Relaxed structures: amorphous Hf65Al24Ta11 oxide

A learned potential made each cell by melting and quenching, and DFT then relaxed it at 0 K.

A cell of the glass, with its volume free (Al8Hf22O66Ta4), relaxed in r2SCAN+rVV10:
100
Lattice="10.7521 0 0 0 10.7521 0 0 0 10.7521" pbc="T T T"
O 4.192 2.956 0.123
O 1.177 6.871 0.079
Hf 8.527 4.523 0.251
Al 5.855 6.056 0.319
O 7.69 6.356 0.321
Al 6.153 10.117 0.294
O 6.419 4.271 0.424
O 7.76 9.456 0.41
O 10.642 4.537 0.495
O 9.736 8.022 0.625
Al 2.683 6.196 0.795
Hf 0.975 8.629 0.912
O 3.095 7.919 1.111
O 4.387 5.605 1.369
O 5.918 7.57 1.553
O 2.394 10.27 1.563
O 1.966 2.834 1.687
Hf 8.049 7.882 1.66
O 5.173 10.315 1.752
O 10.404 10.648 1.802
Ta 1.198 0.957 1.873
Al 3.799 9.225 2.031
Hf 3.759 3.784 2.174
O 8.918 4.194 2.248
O 1.998 5.328 2.25
O 7.433 1.3 2.301
Hf 0.353 4.185 2.368
Al 5.795 0.928 2.824
O 4.686 2.246 2.806
O 0.808 8.172 2.774
O 10.575 2.195 2.993
Hf 8.957 0.502 3.111
O 6.731 5.58 3.073
Hf 5.025 6.673 3.21
O 9.011 6.973 3.305
O 8.315 9.367 3.276
O 4.058 8.541 3.65
O 1.617 0.619 3.806
O 4.153 4.901 3.915
Ta 8.263 4.965 3.921
O 10.416 5.076 4.128
O 6.048 0.121 4.339
Hf 0.335 7.14 4.304
O 6.205 7.716 4.508
O 7.521 3.468 4.748
O 1.932 3.549 4.825
Hf 8.125 8.077 4.878
Hf 0.521 2.067 5.027
O 9.555 0.694 5.076
Al 1.925 10.354 5.213
O 1.125 8.867 5.317
Hf 5.251 9.412 5.266
Al 3.708 4.119 5.499
O 8.005 6.088 5.543
O 1.664 6.372 5.524
O 3.59 10.486 5.564
O 4.546 2.54 5.802
O 9.825 7.654 5.963
Al 1.155 4.72 6.148
O 7.376 9.409 6.215
O 10.498 3.315 6.317
O 1.521 0.938 6.395
O 5.152 5.012 6.421
Hf 6.472 3.408 6.487
Hf 8.719 0.214 6.98
Hf 3.898 1.133 7.041
O 2.773 4.523 7.008
O 7.872 2.003 7.073
O 5.004 7.906 7.088
Hf 0.94 8.041 7.22
O 0.033 5.54 7.275
O 5.374 10.558 7.299
O 7.845 4.502 7.457
Hf 8.875 6.267 7.473
O 10.216 9.685 7.65
Hf 4.078 6.13 7.809
O 2.083 9.549 7.865
Hf 9.424 3.214 8.12
O 10.005 1.286 8.241
O 5.42 2.672 8.247
Ta 6.237 8.999 8.174
O 2.214 6.805 8.265
O 7.707 7.68 8.413
Hf 0.981 0.267 8.624
O 2.768 1.512 8.667
O 10.306 7.408 8.721
O 7.769 10.213 8.66
O 0.663 3.498 8.935
O 9.346 5.119 9.232
Hf 0.685 5.59 9.354
O 5.119 6.097 9.444
Hf 9.23 8.95 9.569
O 8.036 2.922 9.811
O 5.397 9.133 9.796
Ta 5.985 2.729 10.04
Hf 2.239 2.895 10.077
O 0.282 9.762 10.061
O 2.508 4.9 10.244
O 6.132 0.997 10.497
O 1.124 1.295 10.672

A cell of the glass, with its volume free (Al8Hf22O66Ta4), relaxed in r2SCAN+rVV10:
100
Lattice="10.5599 0 0 0 10.5599 0 0 0 10.5599" pbc="T T T"
Hf 4.592 9.827 0.033
Hf 8.761 7.618 0.28
O 8.196 9.537 0.442
O 10.463 3.839 0.539
O 8.016 1.531 0.749
Hf 2.941 2.585 0.921
O 5.168 6.206 0.917
Hf 1.454 8.536 0.919
O 3.972 0.927 1.146
Hf 8.483 3.554 1.105
O 2.259 6.643 1.074
Ta 0.703 5.501 1.361
O 9.17 5.688 1.422
Al 3.817 5.178 1.548
O 6 9.747 1.605
O 7.285 7.369 1.741
O 3.619 8.877 1.678
O 2.109 4.279 1.801
O 10.134 8.1 1.803
Ta 7.6 0.179 2.152
O 4.421 3.522 2.24
O 1.702 1.531 2.26
O 9.663 0.27 2.365
Hf 5.342 7.76 2.472
O 7.375 4.244 2.685
O 1.356 9.454 2.71
Hf 3.062 0.04 2.844
O 9.556 2.99 2.796
O 3.946 6.264 3.072
O 6.95 1.591 3.188
Al 0.115 1.685 3.189
O 0.742 5.822 3.24
Hf 8.018 6.098 3.153
Hf 10.042 9.194 3.543
O 7.93 9.482 3.648
Al 4.911 2.875 3.795
O 4.338 1.219 3.953
O 6.485 6.998 4.104
O 5.015 9.133 4.116
O 9.372 7.323 4.168
Hf 8.117 2.915 4.383
O 9.276 1.221 4.552
O 1.056 2.044 4.748
O 9.028 4.841 4.721
Hf 2.965 5.838 4.728
O 2.654 10.146 4.752
O 3.735 3.826 4.935
O 6.177 3.412 4.995
Ta 10.541 5.951 5.049
O 1.687 7.383 5.223
Hf 6.744 8.765 5.216
Al 4.309 10.493 5.358
O 0.125 9.644 5.538
O 1.375 4.785 5.626
Al 1.913 9.102 5.99
O 4.329 6.158 6.078
O 6.005 10.456 6.147
Hf 10.301 1.319 6.237
Hf 2.441 2.614 6.169
O 8.364 8.698 6.436
O 4.15 1.47 6.48
O 8.623 2.646 6.489
Hf 5.216 4.379 6.591
O 10.008 6.779 6.729
O 3.641 9.125 6.715
O 6.225 7.663 6.885
O 1.735 0.694 6.967
O 7.185 5.148 7.032
O 0.676 2.882 7.248
Al 9.935 9 7.159
O 3.411 3.852 7.542
Hf 7.948 6.966 7.625
Ta 5.65 1.025 7.736
O 1.099 8.675 7.694
O 6.103 2.875 7.84
Hf 4.399 7.613 7.764
O 9.93 0.116 7.917
Hf 8.044 3.679 8.161
O 2.683 6.639 8.267
O 9.623 4.976 8.482
Hf 0.636 6.621 8.458
O 7.19 0.38 8.637
O 5.031 5.585 8.596
O 9.342 8.09 8.741
Al 3.301 4.992 8.922
Hf 1.549 10.556 8.856
O 4.411 0.628 9.055
Hf 0.442 3.338 9.161
O 9.209 2.379 9.288
O 1.532 4.952 9.39
O 5.179 8.415 9.383
O 7.374 6.724 9.559
Hf 8.887 0.354 9.742
O 1.78 1.904 9.786
O 2.658 9.335 9.967
O 7.195 4.187 10.131
Al 6.067 5.608 10.071
O 0.217 10.043 10.289
O 0.22 6.95 10.391
O 3.768 4.206 10.45

A cell of the glass, with its volume free (Al9Hf23O67Ta3), relaxed in r2SCAN+rVV10:
102
Lattice="10.7496 0 0 0 10.7496 0 0 0 10.7496" pbc="T T T"
Hf 1.797 2.944 0.247
O 10.228 6.638 0.152
Hf 8.315 7.351 0.154
O 5.678 0.314 0.313
O 8.874 9.321 0.27
O 2.168 6.677 0.519
O 10.664 2.182 0.634
O 4.756 3.201 0.687
O 0.943 9.307 0.659
Hf 3.974 5.541 0.752
Ta 4.963 9.048 0.948
O 3.299 9.972 0.868
O 7.3 6.239 1.378
O 8.095 0.587 1.489
O 8.32 3.35 1.495
O 4.513 7.342 1.508
Hf 0.734 7.565 1.619
O 2.556 4.226 1.746
O 2.57 1.722 1.777
Al 9.259 9.894 1.971
O 9.551 8.105 2.236
Hf 1.847 10.594 2.208
Al 3.943 2.948 2.31
O 10.622 0.214 2.448
Hf 9.631 2.08 2.419
O 5.082 4.59 2.544
Hf 7.219 4.642 2.511
O 5.809 9.465 2.684
O 1.881 8.608 3.009
Hf 6.758 0.547 3.122
O 4.985 1.634 3.206
O 0.179 3.234 3.187
O 0.527 6.338 3.309
O 8.44 10.085 3.544
Hf 1.53 4.553 3.705
O 8.613 5.433 3.706
O 8.139 1.909 3.926
O 2.461 0.332 4.096
O 3.306 3.248 4.065
O 3.102 5.975 4.062
Hf 9.455 7.218 4.096
Al 2.604 7.609 4.298
O 5.782 6.649 4.38
Al 3.688 1.543 4.49
O 6.745 4.158 4.592
Hf 4.824 4.971 4.603
Hf 5.863 8.537 4.789
O 3.854 8.8 4.751
O 6.383 10.642 5.018
O 7.88 8.219 5.103
O 10.382 8.735 5.119
Al 8.896 9.708 5.208
Al 8.324 4.87 5.422
O 1.119 4.383 5.542
Al 8.4 2.013 5.693
O 9.317 3.487 5.929
O 9.61 6.227 5.867
O 1.811 7.901 5.889
Hf 2.421 9.881 5.864
O 3.959 0.84 6.102
O 9.027 0.422 6.191
O 4.664 4.052 6.414
O 1.17 0.573 6.631
O 6.894 2.053 6.697
O 5.695 8.866 6.851
Hf 5.906 0.164 6.989
O 7.372 4.976 7.006
Hf 0.13 7.484 6.986
Al 6.213 3.615 7.154
Hf 0.383 3.978 7.268
O 4.482 6.525 7.315
O 2.238 3.101 7.65
O 9.956 9.07 7.679
O 1.762 5.599 7.786
O 2.973 9.801 7.767
Hf 10.322 0.27 7.931
Hf 2.745 1.214 8.007
O 10.098 2.362 8.09
Hf 3.683 4.881 8.113
O 10.104 5.817 8.19
Al 8.334 5.559 8.369
O 4.781 0.931 8.472
O 7.076 10.271 8.513
Hf 5.519 7.607 8.576
O 5.362 3.513 8.736
O 1.201 7.824 8.876
O 7.554 7.017 8.997
O 1.271 0.262 9.197
O 9.229 0.627 9.633
O 8.272 4.388 9.595
Hf 1 5.899 9.685
O 4.843 5.965 9.746
Hf 2.235 9.277 9.723
O 0.34 3.966 9.78
O 4.227 8.631 9.751
O 3.151 1.902 9.924
O 7.192 1.919 9.97
Ta 5.249 2.053 10.025
Hf 9.259 2.753 9.961
O 2.744 4.602 10.007
Ta 7.55 10.624 10.283
O 6.589 8.697 10.675

A cell of the glass, with its volume free (Al8Hf22O66Ta4), relaxed in r2SCAN+rVV10:
100
Lattice="10.697 0 0 0 10.697 0 0 0 10.697" pbc="T T T"
O 5.816 1.25 0.218
O 3.672 6.484 0.278
Ta 0.951 1.594 0.411
Hf 6.777 2.921 0.391
Hf 8.877 6.007 0.694
O 1.463 9.141 0.667
O 10.243 0.397 0.799
Al 10.337 9.244 0.838
Hf 1.816 6.959 0.855
O 8.517 9.171 0.854
O 2.73 1.525 0.963
Hf 5.593 5.8 0.953
Hf 4.325 0.356 1.082
O 1.167 5.071 1.157
O 10.409 7.415 1.427
O 7.275 7.018 1.587
O 8.153 2.37 1.935
O 9.207 4.73 2.109
O 0.442 2.32 2.218
O 6.151 4.186 2.173
O 4.364 9.519 2.298
Hf 9.574 0.998 2.749
O 5.105 1.674 2.709
O 4.899 6.571 2.749
O 2.242 7.601 2.694
O 10.114 9.627 2.698
O 3.017 3.842 2.78
Hf 7.894 8.636 2.759
Al 7.874 3.892 3.033
Al 3.923 8.046 3.04
O 7.699 10.681 3.09
Hf 0.897 4.185 3.229
Hf 0.373 7.974 3.429
Ta 4.549 3.364 3.639
Al 6.472 1.098 3.701
O 0.214 6.037 3.958
O 6.41 8.279 4.035
O 6.979 2.728 4.228
O 9.094 7.836 4.19
O 7.989 5.072 4.431
O 10.291 3.383 4.514
Al 5.39 6.625 4.574
O 10.104 0.746 4.679
O 5.305 4.806 4.795
O 3.883 7.73 4.785
O 5.811 0.206 5.05
O 3.917 2.288 5.011
O 2.038 4.542 4.957
O 1.057 8.924 5.031
Hf 9.432 6.139 5.42
Al 10.234 2.199 5.873
Hf 6.554 9.161 5.898
Hf 7.08 3.989 5.994
O 6.279 7.041 6.118
Hf 10.174 9.836 6.167
Hf 2.713 8.566 6.309
O 8.173 10.341 6.32
Hf 4.41 0.886 6.44
O 8.587 2.602 6.535
O 4.66 9.36 6.642
O 2.528 0.034 6.692
O 9.34 7.838 6.736
O 5.916 2.415 6.778
Ta 1.904 4.668 6.767
O 1.039 2.895 6.867
O 0.228 5.7 6.899
O 2.522 6.646 6.906
O 8.368 5.357 6.952
O 10.641 0.791 7.115
O 3.752 4.661 7.496
Al 1.671 1.365 7.645
O 0.848 8.845 7.556
Hf 7.554 1.293 7.722
O 6.149 4.739 7.692
Hf 6.987 6.524 7.948
O 5.738 0.345 8.032
O 3.434 2.029 7.951
O 6.949 8.704 7.971
Hf 10.373 7.172 8.409
O 3.259 8.405 8.378
Hf 4.972 3.299 8.482
Hf 3.366 6.323 8.799
Hf 5.058 9.259 8.833
O 1.954 4.777 9.001
O 8.437 0.198 9.125
O 7.064 2.671 9.123
O 5.313 6.966 9.064
O 1.368 0.721 9.33
O 8.406 7.236 9.347
Hf 1.762 9.423 9.391
O 1.507 7.222 9.549
O 10.212 8.929 9.691
Ta 8.023 9.191 9.701
O 10.12 5.613 9.798
O 3.673 10.125 10.063
O 0.173 2.961 10.181
Al 0.738 4.562 10.185
O 5 4.025 10.399
O 6.283 9.257 10.43
O 7.3 5.018 10.66

A cell of the glass, with its volume free (Al8Hf22O66Ta4), relaxed in r2SCAN+rVV10:
100
Lattice="10.7666 0 0 0 10.7666 0 0 0 10.7666" pbc="T T T"
O 3.966 5.738 0.035
Hf 1.08 9.158 0.121
Hf 7.631 10.679 0.073
Ta 10.51 2.148 0.178
O 9.182 3.842 0.211
Ta 1.871 5.714 0.235
O 8.254 8.872 0.248
Ta 9.512 5.844 0.29
O 7.214 1.993 0.512
O 10.441 7.537 0.593
O 5.724 0.036 1.139
O 1.299 1.693 1.063
Hf 6.065 5.53 1.181
O 2.662 9.948 1.176
O 0.31 5.081 1.394
Al 8.207 3.103 1.504
O 8.067 6.134 1.468
O 4.349 3.963 1.71
O 0.02 9.897 1.74
Hf 5.456 2.199 1.825
O 9.535 2.125 2.032
O 2.425 6.116 2.078
Hf 9.125 8.633 2.066
O 8.186 10.64 2.195
O 6.854 3.803 2.297
Hf 2.015 0.477 2.547
Al 6.291 10.157 2.728
O 3.762 1.418 2.784
O 7.13 8.51 2.782
Al 3.678 5.121 2.851
O 5.168 6.13 2.984
Al 9.518 0.664 3.212
O 10.501 7.389 3.198
Hf 0.748 5.613 3.409
O 6.159 1.076 3.501
O 4.901 9.291 3.545
O 0.468 1.007 3.691
O 2.417 4.414 3.876
O 2.191 9.648 3.937
Hf 6.022 7.642 4.228
O 9.553 9.624 4.172
O 10.019 4.699 4.338
Hf 0.636 8.539 4.627
Hf 4.557 1.368 4.777
O 9.135 1.492 4.762
O 1.633 6.776 4.83
Al 3.629 9.134 4.848
O 7.897 7.04 4.932
O 4.654 3.378 4.96
O 2.563 1.875 5.117
O 4.241 7.496 5.299
Al 2.886 3.666 5.39
O 7.303 3.722 5.421
Hf 0.438 1.884 5.536
Hf 8.541 5.256 5.523
O 6.524 9.145 5.599
O 4.225 10.462 5.839
Hf 8.485 9.09 5.929
Hf 8.03 1.979 6.335
O 10.373 8.167 6.27
O 1.402 3.584 6.39
O 3.663 4.99 6.419
O 2.307 8.702 6.377
O 5.868 1.657 6.454
O 0.733 0.382 6.724
Hf 5.606 3.97 6.735
Ta 2.916 6.739 6.671
O 9.82 2.827 6.837
O 7.957 0.017 6.91
O 6.528 5.734 7.018
O 9.559 5.473 7.198
Hf 5.757 10.35 7.29
O 1.255 6.166 7.425
O 8.472 8.123 7.728
Hf 1.966 10.123 7.829
Hf 0.254 4.208 7.869
O 7.347 3.159 7.959
Hf 10.29 7.255 8.142
O 5.923 8.628 8.14
O 3.807 7.042 8.257
O 3.914 10.684 8.33
O 4.699 3.479 8.525
Hf 6.934 7.033 8.505
O 0.603 8.82 8.815
O 6.427 0.441 9.21
O 0.243 2.814 9.283
Hf 6.277 2.478 9.419
O 8.692 6.391 9.458
O 0.289 5.65 9.62
O 1.903 10.689 9.773
Al 4.232 7.321 9.977
Al 4.107 3.895 10.341
O 2.342 4.063 10.258
O 6.049 6.798 10.285
O 9.497 0.695 10.382
O 4.555 8.93 10.416
Hf 3.956 10.701 10.429
O 6.009 4.133 10.547
O 2.287 7.518 10.456
O 4.479 2.044 10.699

A cell of the glass, with its volume free (Al8Hf22O66Ta4), relaxed in r2SCAN+rVV10:
100
Lattice="10.5996 0 0 0 10.5996 0 0 0 10.5996" pbc="T T T"
O 5.656 1.362 0.073
O 9.244 8.229 0.094
O 1.853 8.953 0.101
O 9.187 3.072 0.367
Hf 0.541 7.351 0.445
O 6.304 9.517 0.365
Hf 5.595 4.456 0.718
O 7.54 5.489 0.684
Hf 5.572 7.657 0.775
O 3.68 3.844 0.885
O 0.493 0.552 1.142
Ta 9.185 4.798 1.084
O 3.912 10.453 1.129
O 1.118 3.538 1.162
Hf 8.123 9.609 1.158
Al 2.715 9.178 1.697
O 10.425 6.087 1.938
O 4.016 7.924 1.958
Hf 5.211 1.109 2.128
O 7.211 7.961 2.061
O 6.047 3.141 2.239
O 1.397 7.918 2.235
O 5.599 5.819 2.289
O 2.701 5.521 2.613
O 7.002 0.189 2.717
Ta 2.305 3.648 2.7
O 3.514 2.144 2.778
O 9.387 9.781 2.785
O 8.653 4.205 2.925
Ta 0.274 0.448 2.961
Al 1.082 6.434 3.302
O 2.02 10.148 3.262
O 9.315 1.584 3.522
O 1.121 2.113 3.623
Hf 4.164 6.558 3.604
Hf 6.735 4.307 3.773
O 0.788 4.646 3.771
Al 6.986 7.742 3.751
O 4.638 0.301 3.93
O 5.342 8.126 4.228
Hf 9.975 3.368 4.305
Hf 8.192 0.088 4.378
O 7.496 6.205 4.394
O 2.519 7.198 4.529
O 0.031 7.336 4.56
Hf 3.065 1.342 4.749
O 2.848 3.463 4.738
O 7.06 2.619 4.785
O 4.997 5.002 4.751
O 7.984 8.679 4.863
O 0.042 10.402 4.902
Hf 1.556 8.895 5.028
Al 4.917 9.57 5.204
O 9.115 4.695 5.594
Hf 9.085 6.805 5.593
O 3.224 9.866 5.614
O 6.349 0.054 5.687
Al 6.213 1.812 6.091
O 4.483 2.102 6.098
O 10.248 2.521 6.134
Hf 3.851 4.156 6.34
O 8.602 0.202 6.52
O 1.948 1.369 6.679
O 2.418 5.433 6.707
O 5.408 8.542 6.766
Hf 10.575 0.568 6.884
O 0.992 9.266 6.887
O 10.266 6.094 7.247
O 8.784 8.071 7.185
Hf 7.196 9.387 7.236
O 6.789 2.72 7.479
Hf 9.689 3.965 7.476
O 5.274 5.34 7.459
O 2.861 7.565 7.978
O 8.082 5.197 8.13
Ta 1.394 6.173 8.12
Al 2.811 1.7 8.191
Al 6.548 4.359 8.154
O 3.498 3.34 8.336
Hf 4.919 7.261 8.309
O 6.418 0.109 8.527
O 9.255 2.239 8.524
O 0.842 4.254 8.459
Hf 1.996 9.318 8.744
O 0.329 0.054 8.819
O 3.493 0.196 8.826
O 6.921 7.781 8.828
Hf 8.846 7.041 8.937
O 0.434 7.753 8.929
Hf 7.234 1.718 9.396
O 1.672 2.052 9.562
O 6.475 3.623 9.737
O 4.455 8.59 9.756
O 1.979 5.943 10.011
Hf 2.284 3.901 10.062
O 9.94 5.726 10.104
O 5.11 6.093 10.114
Al 4.874 10.365 10.071
Hf 10.386 1.566 10.175
O 8.548 0.541 10.47
